Relaxed surfaces of CrTi2O6 (P42/mnm)

Miller indices refer to the conventional cell with roughly a = 4.5 Å, c = 8.8 Å. A slab's termination, or an adsorbate's site, needn't be the most stable one. Unless it was free, the lattice is the bulk crystal's, which may come from another functional.

A (110) slab with O added as an adsorbate (6 Cr, 37 O and 12 Ti atoms, net moment 10 μB), relaxed in RPBE with the first 33 atoms held:
55
Lattice="6.5503 0 0 0 8.8674 0 0 0 23.8762" pbc="T T F"
O 0 0 6.194
O 0 3.075 6.178
O 0 5.793 6.178
O 2.037 1.494 7.222
O 4.514 1.494 7.222
Cr 0 4.434 7.162
O 2.034 4.434 7.189
O 4.517 4.434 7.189
O 2.037 7.373 7.222
O 4.514 7.373 7.222
Ti 0 1.432 7.358
Ti 0 7.436 7.358
Cr 3.275 0 7.505
Ti 3.275 2.942 7.554
Ti 3.275 5.925 7.554
O 0 0 8.711
O 0 2.999 8.672
O 0 5.868 8.672
O 3.275 0 9.356
O 3.275 2.963 9.391
O 3.275 5.905 9.391
Cr 0 0 10.688
O 1.309 1.449 10.688
O 5.241 1.449 10.688
Ti 3.275 1.476 10.688
Ti 0 2.967 10.688
O 1.312 4.434 10.688
Cr 3.275 4.434 10.688
O 5.238 4.434 10.688
Ti 0 5.9 10.688
O 1.309 7.418 10.688
Ti 3.275 7.391 10.688
O 5.241 7.418 10.688
O 3.275 -0.001 11.836
O 3.275 2.957 12.018
O 3.275 5.871 12.03
O 0 6 12.649
O 0 8.827 12.747
O 0 3.095 12.852
Ti 3.275 2.835 13.838
Ti 3.275 5.851 13.847
Ti 0 7.254 13.977
Ti 0 1.196 14.206
O 2.035 4.311 14.222
O 4.515 4.311 14.222
O 2.06 1.35 14.272
O 4.49 1.35 14.272
Cr 0 4.157 14.314
O 2.054 7.306 14.26
O 4.497 7.306 14.26
Cr 3.275 8.776 14.719
O 0 5.614 15.169
O 0 8.732 15.313
O 0 2.91 15.401
O 3.275 8.764 16.273

A (110) slab (6 Cr, 36 O and 12 Ti atoms, net moment 12 μB), relaxed in RPBE with the first 33 atoms held:
54
Lattice="6.5503 0 0 0 8.8674 0 0 0 23.8762" pbc="T T F"
O 0 0 6.194
O 0 3.075 6.178
O 0 5.793 6.178
O 2.037 1.494 7.222
O 4.514 1.494 7.222
Cr 0 4.434 7.162
O 2.034 4.434 7.189
O 4.517 4.434 7.189
O 2.037 7.373 7.222
O 4.514 7.373 7.222
Ti 0 1.432 7.358
Ti 0 7.436 7.358
Cr 3.275 0 7.505
Ti 3.275 2.942 7.554
Ti 3.275 5.925 7.554
O 0 0 8.711
O 0 2.999 8.672
O 0 5.868 8.672
O 3.275 0 9.356
O 3.275 2.963 9.391
O 3.275 5.905 9.391
Cr 0 0 10.688
O 1.309 1.449 10.688
O 5.241 1.449 10.688
Ti 3.275 1.476 10.688
Ti 0 2.967 10.688
O 1.312 4.434 10.688
Cr 3.275 4.434 10.688
O 5.238 4.434 10.688
Ti 0 5.9 10.688
O 1.309 7.418 10.688
Ti 3.275 7.391 10.688
O 5.241 7.418 10.688
O 3.275 2.943 11.994
O 3.275 5.888 12.003
O 3.275 8.854 12.026
O 0 5.983 12.63
O 0 8.831 12.731
O 0 3.125 12.838
Ti 3.275 2.858 13.835
Ti 3.275 5.852 13.841
Cr 3.275 8.796 13.888
Ti 0 7.245 13.964
Ti 0 1.207 14.195
O 2.032 1.414 14.178
O 4.518 1.414 14.178
O 2.032 4.33 14.221
O 4.519 4.33 14.221
O 2.034 7.281 14.177
O 4.516 7.281 14.177
Cr 0 4.171 14.299
O 0 5.627 15.163
O 0 8.732 15.295
O 0 2.921 15.389

A (110) slab with Cl added as an adsorbate (1 Cl, 6 Cr, 36 O and 12 Ti atoms, net moment 11 μB), relaxed in RPBE with the first 33 atoms held:
55
Lattice="6.5503 0 0 0 8.8674 0 0 0 23.8762" pbc="T T F"
O 0 0 6.194
O 0 3.075 6.178
O 0 5.793 6.178
O 2.037 1.494 7.222
O 4.514 1.494 7.222
Cr 0 4.434 7.162
O 2.034 4.434 7.189
O 4.517 4.434 7.189
O 2.037 7.373 7.222
O 4.514 7.373 7.222
Ti 0 1.432 7.358
Ti 0 7.436 7.358
Cr 3.275 0 7.505
Ti 3.275 2.942 7.554
Ti 3.275 5.925 7.554
O 0 0 8.711
O 0 2.999 8.672
O 0 5.868 8.672
O 3.275 0 9.356
O 3.275 2.963 9.391
O 3.275 5.905 9.391
Cr 0 0 10.688
O 1.309 1.449 10.688
O 5.241 1.449 10.688
Ti 3.275 1.476 10.688
Ti 0 2.967 10.688
O 1.312 4.434 10.688
Cr 3.275 4.434 10.688
O 5.238 4.434 10.688
Ti 0 5.9 10.688
O 1.309 7.418 10.688
Ti 3.275 7.391 10.688
O 5.241 7.418 10.688
O 3.275 0 11.91
O 3.275 2.981 11.978
O 3.275 5.887 11.978
O 0 0 12.642
O 0 3.02 12.699
O 0 5.848 12.699
Ti 3.275 2.936 13.81
Ti 3.275 5.931 13.81
Ti 0 1.427 14
Ti 0 7.441 14
O 2.023 1.513 14.135
O 4.527 1.513 14.135
O 2.023 7.355 14.135
O 4.527 7.355 14.135
Cr 0 4.434 14.202
O 2.028 4.434 14.169
O 4.523 4.434 14.169
Cr 3.275 0 14.329
O 0 0 15.154
O 0 3.092 15.19
O 0 5.775 15.19
Cl 3.275 0 16.516

A (110) slab (6 Cr, 36 O and 12 Ti atoms, net moment 12 μB), relaxed in RPBE with the first 33 atoms held:
54
Lattice="6.5503 0 0 0 8.8674 0 0 0 23.8762" pbc="T T F"
O 0 0 6.194
O 0 3.075 6.178
O 0 5.793 6.178
O 2.037 1.494 7.222
O 4.514 1.494 7.222
Cr 0 4.434 7.162
O 2.034 4.434 7.189
O 4.517 4.434 7.189
O 2.037 7.373 7.222
O 4.514 7.373 7.222
Ti 0 1.432 7.358
Ti 0 7.436 7.358
Cr 3.275 0 7.505
Ti 3.275 2.942 7.554
Ti 3.275 5.925 7.554
O 0 0 8.711
O 0 2.999 8.672
O 0 5.868 8.672
O 3.275 0 9.356
O 3.275 2.963 9.391
O 3.275 5.905 9.391
Cr 0 0 10.688
O 1.309 1.449 10.688
O 5.241 1.449 10.688
Ti 3.275 1.476 10.688
Ti 0 2.967 10.688
O 1.312 4.434 10.688
Cr 3.275 4.434 10.688
O 5.238 4.434 10.688
Ti 0 5.9 10.688
O 1.309 7.418 10.688
Ti 3.275 7.391 10.688
O 5.241 7.418 10.688
O 3.275 0 12.021
O 3.275 2.962 11.987
O 3.275 5.905 11.987
O 0 0 12.664
O 0 2.999 12.704
O 0 5.868 12.704
Ti 3.275 2.942 13.823
Ti 3.275 5.925 13.823
Cr 3.275 0 13.871
Ti 0 1.432 14.02
Ti 0 7.436 14.02
O 2.037 1.493 14.156
O 4.513 1.493 14.156
Cr 0 4.434 14.214
O 2.034 4.434 14.189
O 4.516 4.434 14.189
O 2.037 7.374 14.156
O 4.513 7.374 14.156
O 0 0 15.181
O 0 3.075 15.197
O 0 5.793 15.197

A (110) slab with Cl added as an adsorbate (1 Cl, 6 Cr, 36 O and 12 Ti atoms, net moment 11 μB), relaxed in RPBE with the first 33 atoms held:
55
Lattice="6.5503 0 0 0 8.8674 0 0 0 23.8762" pbc="T T F"
O 0 0 6.194
O 0 3.075 6.178
O 0 5.793 6.178
O 2.037 1.494 7.222
O 4.514 1.494 7.222
Cr 0 4.434 7.162
O 2.034 4.434 7.189
O 4.517 4.434 7.189
O 2.037 7.373 7.222
O 4.514 7.373 7.222
Ti 0 1.432 7.358
Ti 0 7.436 7.358
Cr 3.275 0 7.505
Ti 3.275 2.942 7.554
Ti 3.275 5.925 7.554
O 0 0 8.711
O 0 2.999 8.672
O 0 5.868 8.672
O 3.275 0 9.356
O 3.275 2.963 9.391
O 3.275 5.905 9.391
Cr 0 0 10.688
O 1.309 1.449 10.688
O 5.241 1.449 10.688
Ti 3.275 1.476 10.688
Ti 0 2.967 10.688
O 1.312 4.434 10.688
Cr 3.275 4.434 10.688
O 5.238 4.434 10.688
Ti 0 5.9 10.688
O 1.309 7.418 10.688
Ti 3.275 7.391 10.688
O 5.241 7.418 10.688
O 3.268 8.865 11.907
O 3.284 2.962 11.996
O 3.284 5.868 12
O 0.011 5.991 12.614
O 0.03 8.821 12.712
O 6.503 3.143 12.888
Ti 3.371 2.794 13.826
Ti 3.37 5.889 13.834
Ti 0.059 7.217 13.967
O 4.53 7.289 14.133
Ti 0.031 1.175 14.158
O 2.027 1.433 14.198
O 4.554 1.407 14.171
O 1.935 4.285 14.214
O 2.017 7.21 14.221
Cr 0.206 4.123 14.348
O 4.355 4.327 14.307
Cr 3.252 8.781 14.373
O 6.486 5.58 15.152
O 0.007 8.714 15.265
O 0.031 2.926 15.443
Cl 3.294 8.765 16.564

A (110) slab with O added as an adsorbate (6 Cr, 37 O and 12 Ti atoms, net moment 10 μB), relaxed in RPBE with the first 33 atoms held:
55
Lattice="6.5503 0 0 0 8.8674 0 0 0 23.8762" pbc="T T F"
O 0 0 6.194
O 0 3.075 6.178
O 0 5.793 6.178
O 2.037 1.494 7.222
O 4.514 1.494 7.222
Cr 0 4.434 7.162
O 2.034 4.434 7.189
O 4.517 4.434 7.189
O 2.037 7.373 7.222
O 4.514 7.373 7.222
Ti 0 1.432 7.358
Ti 0 7.436 7.358
Cr 3.275 0 7.505
Ti 3.275 2.942 7.554
Ti 3.275 5.925 7.554
O 0 0 8.711
O 0 2.999 8.672
O 0 5.868 8.672
O 3.275 0 9.356
O 3.275 2.963 9.391
O 3.275 5.905 9.391
Cr 0 0 10.688
O 1.309 1.449 10.688
O 5.241 1.449 10.688
Ti 3.275 1.476 10.688
Ti 0 2.967 10.688
O 1.312 4.434 10.688
Cr 3.275 4.434 10.688
O 5.238 4.434 10.688
Ti 0 5.9 10.688
O 1.309 7.418 10.688
Ti 3.275 7.391 10.688
O 5.241 7.418 10.688
O 3.272 0 11.84
O 3.281 2.955 12.035
O 3.283 5.868 12.043
O 0.013 6.015 12.652
O 0.017 8.821 12.785
O 6.517 3.114 12.915
Ti 3.342 2.795 13.844
Ti 3.35 5.872 13.851
Ti 0.043 7.235 13.981
Ti 0.014 1.165 14.25
O 1.967 4.271 14.237
O 4.488 7.321 14.247
O 2.057 1.336 14.313
O 4.491 1.326 14.282
O 4.382 4.311 14.295
O 2.044 7.283 14.309
Cr 0.182 4.114 14.365
Cr 3.253 8.764 14.746
O 6.505 5.578 15.176
O 6.539 8.711 15.355
O 0.03 2.893 15.466
O 3.281 8.749 16.3

A (110) slab (6 Cr, 36 O and 12 Ti atoms, net moment 12 μB), relaxed in RPBE with the first 33 atoms held:
54
Lattice="6.5503 0 0 0 8.8674 0 0 0 23.8762" pbc="T T F"
O 0 0 6.194
O 0 3.075 6.178
O 0 5.793 6.178
O 2.037 1.494 7.222
O 4.514 1.494 7.222
Cr 0 4.434 7.162
O 2.034 4.434 7.189
O 4.517 4.434 7.189
O 2.037 7.373 7.222
O 4.514 7.373 7.222
Ti 0 1.432 7.358
Ti 0 7.436 7.358
Cr 3.275 0 7.505
Ti 3.275 2.942 7.554
Ti 3.275 5.925 7.554
O 0 0 8.711
O 0 2.999 8.672
O 0 5.868 8.672
O 3.275 0 9.356
O 3.275 2.963 9.391
O 3.275 5.905 9.391
Cr 0 0 10.688
O 1.309 1.449 10.688
O 5.241 1.449 10.688
Ti 3.275 1.476 10.688
Ti 0 2.967 10.688
O 1.312 4.434 10.688
Cr 3.275 4.434 10.688
O 5.238 4.434 10.688
Ti 0 5.9 10.688
O 1.309 7.418 10.688
Ti 3.275 7.391 10.688
O 5.241 7.418 10.688
O 3.281 2.945 12.01
O 3.285 5.882 12.014
O 3.266 8.858 12.02
O 0.019 6 12.627
O 0.023 8.821 12.765
O 6.504 3.165 12.926
Ti 3.354 2.803 13.84
Ti 3.362 5.881 13.846
Cr 3.247 8.782 13.91
Ti 0.051 7.212 13.964
Ti 0.024 1.16 14.228
O 2.026 1.427 14.214
O 4.538 1.395 14.182
O 1.944 4.291 14.249
O 2.029 7.24 14.225
O 4.525 7.285 14.162
O 4.353 4.324 14.333
Cr 0.204 4.115 14.377
O 6.485 5.582 15.174
O 0.004 8.704 15.334
O 0.029 2.913 15.482
